Relaxed crystal structures

Au3In (Pmmn), relaxed in PBEsol:
{"group": "Pmmn", "origin": 2, "cell": {"a": 4.723, "b": 5.891, "c": 5.145}, "sites": [["Au", "2a", 0.25, 0.25, 0.1635], ["Au", "4e", 0.25, 0.0018, 0.6644], ["In", "2b", 0.25, 0.75, 0.1672]]}

Mg5Rh2 (P63/mmc), relaxed in PBEsol:
{"group": "P6_3/mmc", "cell": {"a": 8.515, "c": 8.002}, "sites": [["Mg", "2a", 0, 0, 0], ["Mg", "6h", 0.5403, 0.0806, 0.25], ["Mg", "12k", 0.1913, 0.3826, 0.0639], ["Rh", "2c", "1/3", "2/3", 0.25], ["Rh", "6h", 0.8794, 0.7588, 0.25]]}
